Relaxed structures from a DFT study of the bcc Mo(110) / Ta-terminated CuAl2-type Ta2Si(110) junction

They can include metastable forms and reference structures, such as a clean host or a free molecule. Learned potentials proposed many of the starting structures, and made any amorphous part.

The stack (Mo46Si18Ta30), relaxed in r2SCAN under constraints:
94
Lattice="5.1319 0 0 -2.4283 13.2738 0 0 0 34" pbc="T T F"
Mo 3.727 0.664 6.5
Mo 0.919 1.991 6.5
Mo 3.242 3.318 6.5
Mo 0.433 4.646 6.5
Mo 2.756 5.973 6.5
Mo -0.053 7.301 6.5
Mo 2.271 8.628 6.5
Mo -0.538 9.955 6.5
Mo 1.785 11.283 6.5
Mo -1.024 12.61 6.5
Mo 0 0 8.758
Mo 2.323 1.327 8.758
Mo -0.486 2.655 8.758
Mo 1.837 3.982 8.758
Mo -0.971 5.31 8.758
Mo 1.352 6.637 8.758
Mo -1.457 7.964 8.758
Mo 0.866 9.292 8.758
Mo -1.943 10.619 8.758
Mo 0.38 11.946 8.758
Mo 3.743 0.659 11.026
Mo 0.935 1.988 11.008
Mo 3.272 3.307 11.008
Mo 0.45 4.658 11.011
Mo 2.756 5.973 10.987
Mo -0.07 7.289 11.013
Mo 2.241 8.64 11.009
Mo -0.555 9.959 11.01
Mo 1.77 11.288 11.027
Mo -1.024 12.61 11.033
Mo 2.394 1.292 13.227
Mo 1.936 3.952 13.176
Mo 3.574 7.995 13.178
Mo 3.12 10.654 13.229
Mo 0.051 0.019 13.297
Mo -0.407 2.683 13.3
Mo -0.944 5.266 13.303
Mo 1.322 6.68 13.299
Mo 0.786 9.263 13.302
Mo 0.333 11.929 13.297
Mo 3.847 0.785 15.421
Mo 1.319 2.17 15.351
Mo 1.345 5.183 15.386
Mo -0.939 6.775 15.386
Mo -0.926 9.787 15.353
Mo 1.674 11.17 15.42
Ta 3.948 3.734 16.406
Ta 1.583 8.225 16.407
Ta -1.017 12.615 16.463
Si 2.767 5.98 17.327
Si 0.091 1.538 17.403
Si 1.404 3.717 17.355
Si -1.006 8.239 17.357
Si 0.304 10.418 17.405
Si 1.549 12.615 17.437
Ta 2.671 1.541 18.123
Ta 0.2 5.978 18.065
Ta 2.856 10.415 18.123
Ta 0.178 0.054 19.539
Ta 0.11 3.056 19.523
Ta 2.769 4.482 19.485
Ta 2.76 7.475 19.486
Ta 0.287 8.901 19.524
Ta 0.218 11.903 19.54
Ta 2.711 1.557 20.935
Ta 0.199 5.978 20.904
Ta 2.817 10.4 20.935
Si 0.149 1.558 21.678
Si 1.459 3.772 21.67
Si 2.765 5.978 21.658
Si -1.062 8.184 21.671
Si 0.249 10.399 21.678
Si 1.55 12.616 21.683
Ta 4.024 3.766 22.417
Ta 1.504 8.191 22.417
Ta -1.016 12.615 22.417
Ta 3.967 0.839 23.84
Ta 1.471 2.268 23.84
Ta 1.447 5.264 23.84
Ta -1.049 6.693 23.84
Ta -1.073 9.689 23.84
Ta 1.562 11.118 23.84
Ta 4.024 3.766 25.262
Ta 1.504 8.191 25.262
Ta -1.016 12.615 25.262
Si 0.153 1.554 26
Si 1.459 3.766 25.993
Si 2.764 5.978 26
Si -1.061 8.191 25.993
Si 0.244 10.403 26
Si 1.55 12.615 25.993
Ta 2.719 1.554 26.731
Ta 0.199 5.978 26.731
Ta 2.81 10.403 26.731

The stack (Mo46Si18Ta30), relaxed in r2SCAN under constraints:
94
Lattice="5.1319 0 0 -2.4283 13.2738 0 0 0 34" pbc="T T F"
Mo 3.727 0.664 6.5
Mo 0.919 1.991 6.5
Mo 3.242 3.318 6.5
Mo 0.433 4.646 6.5
Mo 2.756 5.973 6.5
Mo -0.053 7.301 6.5
Mo 2.271 8.628 6.5
Mo -0.538 9.955 6.5
Mo 1.785 11.283 6.5
Mo -1.024 12.61 6.5
Mo 0 0 8.758
Mo 2.323 1.327 8.758
Mo -0.486 2.655 8.758
Mo 1.837 3.982 8.758
Mo -0.971 5.31 8.758
Mo 1.352 6.637 8.758
Mo -1.457 7.964 8.758
Mo 0.866 9.292 8.758
Mo -1.943 10.619 8.758
Mo 0.38 11.946 8.758
Mo 3.714 0.677 11.027
Mo 0.913 1.986 11.033
Mo 3.249 3.323 11.032
Mo 0.447 4.632 11.027
Mo 2.787 5.978 11.022
Mo -0.039 7.299 10.986
Mo 2.286 8.618 10.994
Mo -0.555 9.965 10.994
Mo 1.77 11.284 10.987
Mo -1.055 12.606 11.022
Mo 0.863 9.292 13.141
Mo 1.433 6.597 13.216
Mo 0.298 11.986 13.214
Mo 2.289 1.317 13.308
Mo -0.484 2.654 13.254
Mo 1.875 3.994 13.308
Mo -0.864 5.323 13.262
Mo -1.426 8.012 13.31
Mo 3.155 10.572 13.309
Mo 2.598 13.259 13.266
Mo 0.802 1.966 15.405
Mo 3.37 3.349 15.404
Mo 3.158 6.289 15.416
Mo 0.792 7.773 15.354
Mo 0.964 10.825 15.352
Mo -1.409 12.303 15.418
Ta 3.415 0.471 16.444
Ta 0.761 4.846 16.443
Ta -1.689 9.297 16.408
Si 0.876 9.298 17.33
Si 0.829 0.469 17.419
Si 2.087 2.659 17.424
Si 3.347 4.849 17.417
Si -0.497 7.058 17.359
Si 2.248 11.535 17.361
Ta -0.478 2.659 18.127
Ta 2.09 7.08 18.119
Ta -0.339 11.514 18.12
Ta 2.13 1.159 19.549
Ta 2.047 4.16 19.549
Ta -0.423 5.585 19.517
Ta -0.454 8.581 19.494
Ta 2.204 10.012 19.495
Ta 2.171 13.008 19.519
Ta -0.477 2.659 20.945
Ta 2.131 7.086 20.928
Ta -0.381 11.506 20.928
Si 0.782 0.443 21.686
Si 2.089 2.659 21.689
Si 3.395 4.876 21.685
Si -0.434 7.089 21.671
Si 0.875 9.296 21.67
Si 2.183 11.504 21.672
Ta 3.349 0.447 22.423
Ta 0.829 4.872 22.423
Ta -1.691 9.296 22.423
Ta 0.771 1.945 23.846
Ta 3.407 3.374 23.846
Ta 3.383 6.37 23.846
Ta 0.887 7.799 23.846
Ta 0.863 10.794 23.846
Ta -1.633 12.223 23.846
Ta 3.349 0.447 25.269
Ta 0.829 4.872 25.269
Ta -1.691 9.296 25.269
Si 0.783 0.447 25.999
Si 2.089 2.659 26.007
Si 3.395 4.872 25.999
Si -0.431 7.084 26.007
Si 0.875 9.296 25.999
Si 2.181 11.509 26.007
Ta -0.477 2.659 26.737
Ta 2.135 7.084 26.737
Ta -0.385 11.509 26.737

The stack (Mo45Si18Ta30), relaxed in r2SCAN under constraints:
93
Lattice="5.1319 0 0 -2.4283 13.2738 0 0 0 34" pbc="T T F"
Mo 3.727 0.664 6.5
Mo 0.919 1.991 6.5
Mo 3.242 3.318 6.5
Mo 0.433 4.646 6.5
Mo 2.756 5.973 6.5
Mo -0.053 7.301 6.5
Mo 2.271 8.628 6.5
Mo -0.538 9.955 6.5
Mo 1.785 11.283 6.5
Mo -1.024 12.61 6.5
Mo 0 0 8.758
Mo 2.323 1.327 8.758
Mo -0.486 2.655 8.758
Mo 1.837 3.982 8.758
Mo -0.971 5.31 8.758
Mo 1.352 6.637 8.758
Mo -1.457 7.964 8.758
Mo 0.866 9.292 8.758
Mo -1.943 10.619 8.758
Mo 0.38 11.946 8.758
Mo 3.74 0.702 10.998
Mo 0.921 2.035 11.033
Mo -0.055 7.257 11.033
Mo 2.258 8.589 10.998
Mo -0.556 9.939 10.971
Mo 1.785 11.283 10.977
Mo -1.006 12.626 10.971
Mo 3.253 3.343 11.051
Mo 0.433 4.646 11.071
Mo 2.745 5.949 11.051
Mo 0.799 9.311 13.104
Mo -2.361 13.254 13.104
Mo 2.354 1.361 13.24
Mo 3.644 7.93 13.24
Mo 3.142 10.617 13.183
Mo 0.428 11.948 13.183
Mo 1.784 3.947 13.338
Mo -0.918 5.345 13.338
Mo 4.63 2.695 13.484
Mo 1.368 6.597 13.484
Mo 4.152 0.633 15.233
Mo 1.846 8.658 15.233
Mo -0.665 9.896 15.285
Mo -0.897 12.67 15.285
Si 2.999 4.645 15.387
Ta 1.673 2.282 16.109
Mo 0.433 4.646 16.09
Ta -0.807 7.009 16.109
Ta 1.785 11.283 16.352
Si 4.247 2.526 16.884
Si 1.751 6.766 16.884
Si 2.877 0.18 17.259
Si 3.121 9.112 17.259
Si -0.781 11.283 17.314
Ta 0.307 0.261 17.912
Ta 2.999 4.646 17.884
Ta 0.559 9.03 17.912
Ta 0.432 3.193 19.053
Ta 0.434 6.099 19.053
Ta 2.935 1.791 19.224
Ta 3.063 7.5 19.224
Ta 3.002 10.582 19.359
Ta 0.568 11.983 19.359
Ta 2.999 4.646 20.638
Ta 0.412 0.233 20.688
Ta 0.454 9.059 20.688
Si 0.433 4.646 21.341
Si 2.968 0.26 21.415
Si 4.286 2.457 21.377
Si 1.712 6.835 21.377
Si 3.03 9.031 21.415
Si -0.781 11.283 21.454
Ta 1.693 2.433 22.152
Ta -0.827 6.858 22.152
Ta 1.785 11.283 22.152
Ta 4.271 0.936 23.574
Ta 4.247 3.931 23.574
Ta 1.751 5.36 23.574
Ta 1.727 8.356 23.574
Ta -0.769 9.785 23.574
Ta -0.793 12.78 23.574
Ta 1.693 2.433 24.997
Ta -0.827 6.858 24.997
Ta 1.785 11.283 24.997
Si 2.953 0.221 25.735
Si 4.259 2.433 25.727
Si 0.433 4.646 25.735
Si 1.739 6.858 25.727
Si 3.045 9.07 25.735
Si -0.781 11.283 25.727
Ta 0.387 0.221 26.465
Ta 2.999 4.646 26.465
Ta 0.479 9.07 26.465

The stack (Mo48Si18Ta30), relaxed in r2SCAN under constraints:
96
Lattice="5.1319 0 0 -2.4283 13.2738 0 0 0 34" pbc="T T F"
Mo 3.727 0.664 6.5
Mo 0.919 1.991 6.5
Mo 3.242 3.318 6.5
Mo 0.433 4.646 6.5
Mo 2.756 5.973 6.5
Mo -0.053 7.301 6.5
Mo 2.271 8.628 6.5
Mo -0.538 9.955 6.5
Mo 1.785 11.283 6.5
Mo -1.024 12.61 6.5
Mo 0 0 8.758
Mo 2.323 1.327 8.758
Mo -0.486 2.655 8.758
Mo 1.837 3.982 8.758
Mo -0.971 5.31 8.758
Mo 1.352 6.637 8.758
Mo -1.457 7.964 8.758
Mo 0.866 9.292 8.758
Mo -1.943 10.619 8.758
Mo 0.38 11.946 8.758
Mo 3.716 0.694 10.981
Mo 0.904 2.024 11.014
Mo 2.285 8.595 11.014
Mo -0.527 9.925 10.981
Mo 1.786 11.266 10.973
Mo -1.025 12.627 10.973
Mo 3.237 3.353 11.053
Mo 0.434 4.652 11.062
Mo 2.755 5.968 11.062
Mo -0.048 7.267 11.054
Mo 0.381 11.947 13.12
Mo 5.101 0.018 13.156
Mo 2.297 1.391 13.244
Mo 0.892 9.228 13.245
Mo -1.912 10.601 13.156
Mo 4.61 2.676 13.31
Mo -1.421 7.943 13.311
Mo 1.829 3.984 13.364
Mo -0.971 5.309 13.369
Mo 1.36 6.635 13.364
Mo 1.743 11.276 15.275
Mo -0.983 12.618 15.276
Mo 3.611 0.619 15.419
Mo -0.423 10.001 15.419
Mo 0.738 1.905 15.559
Mo 0.35 4.622 15.603
Mo 2.84 5.996 15.602
Mo 2.451 8.714 15.56
Ta 3.028 3.227 16.684
Ta 0.163 7.391 16.683
Ta -2.184 11.942 17.445
Si 0.382 11.946 17.471
Si 4.291 1.04 17.734
Si 0.409 3.169 17.701
Si 1.596 5.308 17.686
Si 2.782 7.447 17.701
Si -1.099 9.575 17.735
Ta 1.721 0.987 18.387
Ta -0.97 5.308 18.437
Ta 1.471 9.629 18.389
Ta 4.151 2.457 19.838
Ta -0.959 8.158 19.839
Ta -0.912 11.201 19.828
Ta 1.676 12.688 19.828
Ta 1.654 3.838 19.858
Ta 1.538 6.778 19.858
Ta 1.56 0.89 21.218
Ta 1.633 9.726 21.219
Ta -0.97 5.308 21.278
Si 4.124 0.892 21.984
Si 0.308 3.098 22.013
Si 1.596 5.308 22.015
Si 2.884 7.517 22.014
Si -0.932 9.724 21.984
Si 0.382 11.945 21.996
Ta 2.856 3.096 22.745
Ta 0.336 7.52 22.745
Ta -2.184 11.945 22.745
Ta 2.798 0.169 24.167
Ta 0.302 1.598 24.167
Ta 0.278 4.593 24.167
Ta 2.914 6.022 24.167
Ta 2.89 9.018 24.167
Ta 0.394 10.447 24.167
Ta 2.856 3.096 25.59
Ta 0.336 7.52 25.59
Ta -2.184 11.945 25.59
Si 4.116 0.883 26.328
Si 0.29 3.096 26.32
Si 1.596 5.308 26.328
Si 2.902 7.52 26.32
Si -0.924 9.733 26.328
Si 0.382 11.945 26.32
Ta 1.55 0.883 27.058
Ta -0.97 5.308 27.058
Ta 1.642 9.733 27.058

The stack (Mo47Si18Ta30), relaxed in r2SCAN under constraints:
95
Lattice="5.1319 0 0 -2.4283 13.2738 0 0 0 34" pbc="T T F"
Mo 3.727 0.664 6.5
Mo 0.919 1.991 6.5
Mo 3.242 3.318 6.5
Mo 0.433 4.646 6.5
Mo 2.756 5.973 6.5
Mo -0.053 7.301 6.5
Mo 2.271 8.628 6.5
Mo -0.538 9.955 6.5
Mo 1.785 11.283 6.5
Mo -1.024 12.61 6.5
Mo 0 0 8.758
Mo 2.323 1.327 8.758
Mo -0.486 2.655 8.758
Mo 1.837 3.982 8.758
Mo -0.971 5.31 8.758
Mo 1.352 6.637 8.758
Mo -1.457 7.964 8.758
Mo 0.866 9.292 8.758
Mo -1.943 10.619 8.758
Mo 0.38 11.946 8.758
Mo 3.717 0.694 11.034
Mo 0.921 2.004 11.044
Mo 2.78 5.953 11.029
Mo -0.046 7.277 10.997
Mo 2.28 8.595 10.985
Mo -0.537 9.957 10.977
Mo 1.767 11.296 10.962
Mo -1.044 12.631 11.004
Mo 3.252 3.329 11.054
Mo 0.45 4.636 11.066
Mo 0.858 9.257 13.124
Mo 3.126 10.604 13.12
Mo 0.326 11.992 13.213
Mo 5.053 0.011 13.254
Mo 2.305 1.329 13.316
Mo -0.474 2.658 13.319
Mo 1.876 3.987 13.349
Mo -0.874 5.32 13.341
Mo 1.448 6.608 13.274
Mo -1.419 7.955 13.269
Mo -0.621 10.018 15.278
Mo 1.561 11.041 15.3
Mo -1.265 12.494 15.427
Mo 0.818 1.909 15.514
Mo 3.337 3.271 15.507
Mo 0.525 7.475 15.488
Mo 3.091 6.124 15.554
Ta 3.472 0.404 16.577
Ta 0.687 4.678 16.593
Ta 3.111 8.833 16.931
Si 0.589 9.105 17.451
Si 2.351 11.417 17.544
Si 0.845 0.38 17.581
Si 2.08 2.525 17.571
Si 3.271 4.682 17.579
Si -0.605 6.792 17.596
Ta -0.278 11.436 18.208
Ta 4.639 2.538 18.302
Ta 1.919 6.849 18.332
Ta 2.058 9.821 19.614
Ta 2.114 1.006 19.719
Ta 1.989 3.978 19.723
Ta -0.505 5.365 19.723
Ta -0.593 8.375 19.715
Ta 2.153 12.864 19.67
Ta 4.593 2.472 21.132
Ta 2.058 6.896 21.135
Ta -0.453 11.324 21.053
Si 0.799 9.118 21.84
Si 2.114 11.318 21.818
Si 0.733 0.259 21.856
Si 2.023 2.476 21.87
Si 3.321 4.683 21.877
Si -0.506 6.895 21.859
Ta 3.281 0.261 22.598
Ta 0.761 4.685 22.598
Ta 3.373 9.11 22.598
Ta 0.703 1.758 24.02
Ta 3.339 3.187 24.02
Ta 3.315 6.183 24.02
Ta 0.819 7.612 24.02
Ta 0.795 10.608 24.02
Ta -1.701 12.037 24.02
Ta 3.281 0.261 25.443
Ta 0.761 4.685 25.443
Ta 3.373 9.11 25.443
Si 0.715 0.261 26.173
Si 2.021 2.473 26.181
Si 3.327 4.685 26.173
Si -0.499 6.897 26.181
Si 0.807 9.11 26.173
Si 2.113 11.322 26.181
Ta 4.587 2.473 26.911
Ta 2.067 6.897 26.911
Ta -0.453 11.322 26.911

One of the parted halves (Mo50), relaxed in r2SCAN with the first 20 atoms held:
50
Lattice="5.1319 0 0 -2.4283 13.2738 0 0 0 34" pbc="T T F"
Mo 3.727 0.664 6.5
Mo 0.919 1.991 6.5
Mo 3.242 3.318 6.5
Mo 0.433 4.646 6.5
Mo 2.756 5.973 6.5
Mo -0.053 7.301 6.5
Mo 2.271 8.628 6.5
Mo -0.538 9.955 6.5
Mo 1.785 11.283 6.5
Mo -1.024 12.61 6.5
Mo 0 0 8.758
Mo 2.323 1.327 8.758
Mo -0.486 2.655 8.758
Mo 1.837 3.982 8.758
Mo -0.971 5.31 8.758
Mo 1.352 6.637 8.758
Mo -1.457 7.964 8.758
Mo 0.866 9.292 8.758
Mo -1.943 10.619 8.758
Mo 0.38 11.946 8.758
Mo 3.727 0.664 11.014
Mo 0.919 1.991 11.014
Mo 3.242 3.319 11.013
Mo 0.433 4.646 11.014
Mo 2.756 5.973 11.013
Mo -0.053 7.3 11.013
Mo 2.27 8.628 11.013
Mo -0.538 9.955 11.013
Mo 1.785 11.283 11.013
Mo -1.024 12.61 11.013
Mo 0 0 13.276
Mo 2.323 1.327 13.276
Mo -0.486 2.655 13.276
Mo 1.837 3.982 13.276
Mo -0.971 5.309 13.276
Mo 1.352 6.637 13.276
Mo -1.457 7.964 13.276
Mo 0.866 9.292 13.276
Mo -1.943 10.619 13.276
Mo 0.38 11.946 13.276
Mo 3.727 0.663 15.442
Mo 0.918 1.992 15.442
Mo 3.242 3.317 15.442
Mo 0.433 4.647 15.441
Mo 2.756 5.972 15.441
Mo -0.053 7.302 15.441
Mo 2.271 8.627 15.441
Mo -0.539 9.956 15.441
Mo 1.785 11.282 15.441
Mo -1.024 12.611 15.441

One of the parted halves (Si18Ta30), relaxed in r2SCAN with the first 21 atoms held:
48
Lattice="5.1319 0 0 -2.4283 13.2738 0 0 0 34" pbc="T T F"
Ta 4.024 3.766 22.417
Ta 1.504 8.191 22.417
Ta -1.016 12.615 22.417
Ta 3.967 0.839 23.84
Ta 1.471 2.268 23.84
Ta 1.447 5.264 23.84
Ta -1.049 6.693 23.84
Ta -1.073 9.689 23.84
Ta 1.562 11.118 23.84
Ta 4.024 3.766 25.262
Ta 1.504 8.191 25.262
Ta -1.016 12.615 25.262
Si 0.153 1.554 26
Si 1.459 3.766 25.993
Si 2.764 5.978 26
Si -1.061 8.191 25.993
Si 0.244 10.403 26
Si 1.55 12.615 25.993
Ta 2.719 1.554 26.731
Ta 0.199 5.978 26.731
Ta 2.81 10.403 26.731
Ta 4.025 3.766 16.989
Ta 1.505 8.191 16.989
Ta -1.015 12.616 16.989
Si 0.153 1.554 17.168
Si 1.46 3.766 17.155
Si 2.765 5.979 17.168
Si -1.061 8.191 17.155
Si 0.245 10.403 17.168
Si 1.551 12.616 17.154
Ta 2.719 1.554 18.141
Ta 0.2 5.979 18.141
Ta 2.811 10.403 18.141
Ta 0.156 0.064 19.457
Ta 0.151 3.044 19.457
Ta 2.768 4.489 19.457
Ta 2.763 7.468 19.457
Ta 0.248 8.913 19.457
Ta 0.242 11.893 19.457
Ta 2.719 1.554 20.906
Ta 0.199 5.979 20.906
Ta 2.81 10.403 20.906
Si 0.153 1.554 21.651
Si 1.459 3.766 21.655
Si 2.765 5.979 21.651
Si -1.061 8.191 21.655
Si 0.245 10.403 21.651
Si 1.55 12.615 21.655
